Relaxed structures: R-3 NaBiO3(0001) on P42/mnm SnO2(101)

2 cells of NaBiO3(0001) on 2 of SnO2(101), with [1-210] along [10-1]; the film is strained by +2.7% and −1.7% in the plane and −0.3% along its normal. The learned potential PET-MAD placed the film on the substrate, for up to three pairs of terminations. DFT then relaxed up to 6 Å on each side of the interface, with the rest of the substrate held and the rest of the film rigid, and the same atoms of each slab alone.

The interface (16 Bi, 16 Na, 104 O and 28 Sn atoms), relaxed in r2SCAN+rVV10:
164
Lattice="0 5.7317 0 -9.5039 0 0 0 0 53.76" pbc="T T F"
O -8.627 0.989 7.379
O -3.876 0.989 7.379
O -8.009 3.851 7.377
O -3.257 3.851 7.377
Sn -7.309 2.227 8.251
Sn -2.557 2.227 8.251
Sn -9.322 5.092 8.251
Sn -4.57 5.092 8.251
O -6.218 0.513 8.949
O -1.466 0.513 8.949
O -5.663 3.379 8.952
O -0.911 3.379 8.952
O -8.049 2.027 10.132
O -3.297 2.027 10.132
O -8.584 4.892 10.133
O -3.832 4.892 10.133
Sn -7.097 0.357 10.858
Sn -2.345 0.357 10.858
Sn -4.784 3.222 10.859
Sn -0.032 3.222 10.859
O -5.679 1.568 11.679
O -0.927 1.568 11.679
O -6.204 4.433 11.677
O -1.452 4.433 11.677
O -8.052 0.232 12.706
O -3.3 0.232 12.706
O -8.58 3.098 12.706
O -3.828 3.098 12.706
Sn -4.752 1.436 13.518
Sn 0 1.436 13.518
Sn -7.128 4.302 13.518
Sn -2.376 4.302 13.518
O -6.204 2.64 14.331
O -1.452 2.64 14.331
O -5.676 5.506 14.331
O -0.923 5.506 14.331
O -8.58 1.306 15.363
O -3.828 1.306 15.363
O -8.052 4.172 15.363
O -3.3 4.172 15.363
Sn -7.128 2.51 16.175
Sn -2.376 2.51 16.175
Sn -4.752 5.376 16.175
Sn 0 5.376 16.175
O -6.204 0.848 16.988
O -1.452 0.848 16.988
O -5.676 3.714 16.988
O -0.923 3.714 16.988
O -8.052 2.38 18.02
O -3.3 2.38 18.02
O -8.58 5.246 18.02
O -3.828 5.246 18.02
Sn -7.128 0.718 18.833
Sn -2.376 0.718 18.833
Sn -4.752 3.584 18.833
Sn 0 3.584 18.833
O -5.676 1.922 19.645
O -0.923 1.922 19.645
O -6.204 4.788 19.645
O -1.452 4.788 19.645
O -8.047 0.601 20.677
O -3.294 0.595 20.685
O -8.587 3.466 20.678
O -3.83 3.462 20.683
Sn -9.486 1.803 21.48
Sn -4.72 1.8 21.504
Sn -7.147 4.671 21.476
Sn -2.403 4.665 21.507
O -5.662 0.122 22.234
O -0.906 0.126 22.227
O -6.216 2.996 22.219
O -1.467 2.984 22.24
O -3.835 1.635 23.419
O -8.604 1.683 23.384
O -8.025 4.548 23.382
O -3.289 4.501 23.422
Sn -7.006 2.836 24.082
Sn -2.2 2.785 24.129
Sn -4.928 5.657 24.12
Sn -0.113 5.695 24.092
O -6.253 1.21 24.916
O -0.874 4.069 24.925
O -1.466 1.15 24.962
O -5.652 4.021 24.954
Na -5.822 2.193 26.911
Na -1.45 5.082 26.875
O -8.971 0.36 27.331
O -7.78 3.287 27.336
O -6.028 0.033 27.524
O -3.172 0.571 27.52
O -1.352 2.91 27.529
O -4.084 3.368 27.535
Bi -9.166 2.157 28.44
Bi -7.633 5.025 28.626
Bi -4.422 5.1 28.667
Bi -2.866 2.238 28.843
O -7.852 1.114 29.727
O -9.002 3.887 29.725
O -1.18 1.464 29.819
O -6.014 4.337 29.834
O -4.268 1.094 29.938
O -3.076 4.051 29.949
Na -6.079 2.212 30.849
Na -1.205 5.078 30.845
Na -9.237 2.171 31.699
Na -4.471 5.034 31.799
O -9.327 0.015 32.71
O -2.638 0.369 32.715
O -6.209 0.515 32.728
O -4.575 2.88 32.71
O -7.39 3.235 32.715
O -1.457 3.381 32.728
Bi -2.87 2.205 33.726
Bi -7.622 5.071 33.726
Bi -6.085 2.21 34.082
Bi -1.333 5.076 34.082
O -7.499 1.033 35.079
O -1.565 1.18 35.093
O -4.381 1.533 35.097
O -2.747 3.899 35.079
O -6.317 4.046 35.093
O -9.133 4.399 35.097
Na -9.224 2.233 36.063
Na -4.472 5.098 36.063
Na -2.901 2.183 36.94
Na -7.653 5.049 36.94
O -2.991 0.015 37.906
O -5.806 0.369 37.911
O -9.377 0.515 37.924
O -7.743 2.88 37.906
O -1.054 3.235 37.911
O -4.625 3.381 37.924
Bi -6.038 2.205 38.922
Bi -1.286 5.071 38.922
Bi -9.253 2.21 39.278
Bi -4.501 5.076 39.278
O -1.163 1.033 40.275
O -4.733 1.18 40.289
O -7.549 1.533 40.293
O -5.915 3.899 40.275
O -9.485 4.046 40.289
O -2.797 4.399 40.293
Na -2.888 2.233 41.259
Na -7.64 5.098 41.259
Na -6.104 2.191 42.154
Na -1.352 5.057 42.154
O -6.153 0.036 43.149
O -1.401 2.902 43.149
O -9.041 0.4 43.158
O -3.099 0.495 43.165
O -4.289 3.266 43.158
O -7.851 3.361 43.165
Bi -9.244 2.216 44.26
Bi -4.492 5.082 44.26
Bi -2.955 2.22 44.429
Bi -7.707 5.086 44.429
O -7.906 1.148 45.519
O -4.333 1.087 45.517
O -1.31 1.535 45.52
O -9.085 3.953 45.517
O -3.154 4.014 45.519
O -6.062 4.4 45.52
Na -6.104 2.268 46.223
Na -1.352 5.133 46.223

The strained slab of R-3 NaBiO3(0001) alone (16 Bi, 16 Na and 48 O atoms), relaxed in r2SCAN+rVV10:
80
Lattice="0 5.7317 0 -9.5039 0 0 0 0 33.6" pbc="T T F"
Na -6.003 2.163 7.075
Na -1.253 5.028 7.075
O -6.045 0.027 7.782
O -8.953 0.412 7.787
O -3.024 0.477 7.783
O -1.292 2.892 7.781
O -7.775 3.341 7.785
O -4.2 3.28 7.786
Bi -9.151 2.208 8.871
Bi -4.399 5.076 8.87
Bi -2.862 2.212 9.041
Bi -7.614 5.077 9.042
O -4.252 1.075 10.135
O -7.814 1.16 10.142
O -9.003 3.938 10.136
O -3.062 4.028 10.141
O -1.206 1.526 10.152
O -5.957 4.392 10.152
Na -6.007 2.24 11.141
Na -1.253 5.105 11.141
Na -9.221 2.198 12.053
Na -4.469 5.063 12.053
O -9.319 0.04 13.004
O -2.63 0.395 13.008
O -6.201 0.54 13.022
O -4.567 2.906 13.004
O -7.382 3.261 13.008
O -1.449 3.406 13.022
Bi -2.862 2.23 14.02
Bi -7.614 5.096 14.02
Bi -6.077 2.236 14.375
Bi -1.325 5.101 14.375
O -7.49 1.059 15.372
O -1.557 1.206 15.386
O -4.372 1.558 15.391
O -2.739 3.925 15.372
O -6.309 4.072 15.386
O -9.124 4.424 15.391
Na -9.216 2.258 16.357
Na -4.464 5.124 16.357
Na -2.893 2.209 17.234
Na -7.645 5.074 17.234
O -2.983 0.04 18.2
O -5.798 0.395 18.204
O -9.368 0.54 18.217
O -7.735 2.906 18.2
O -1.046 3.261 18.204
O -4.617 3.406 18.217
Bi -6.03 2.23 19.215
Bi -1.278 5.096 19.215
Bi -9.245 2.236 19.571
Bi -4.493 5.101 19.571
O -1.154 1.059 20.568
O -4.724 1.206 20.582
O -7.54 1.558 20.587
O -5.906 3.925 20.568
O -9.476 4.072 20.582
O -2.788 4.424 20.587
Na -2.88 2.258 21.553
Na -7.632 5.124 21.553
Na -6.096 2.217 22.447
Na -1.344 5.083 22.447
O -6.145 0.062 23.442
O -1.393 2.928 23.442
O -9.032 0.425 23.452
O -3.091 0.521 23.459
O -4.28 3.291 23.452
O -7.843 3.387 23.459
Bi -9.235 2.241 24.554
Bi -4.483 5.107 24.554
Bi -2.947 2.245 24.722
Bi -7.699 5.111 24.722
O -4.324 1.113 25.811
O -7.897 1.174 25.812
O -1.302 1.56 25.814
O -9.076 3.978 25.811
O -3.146 4.039 25.812
O -6.054 4.426 25.814
Na -6.096 2.293 26.516
Na -1.344 5.159 26.516
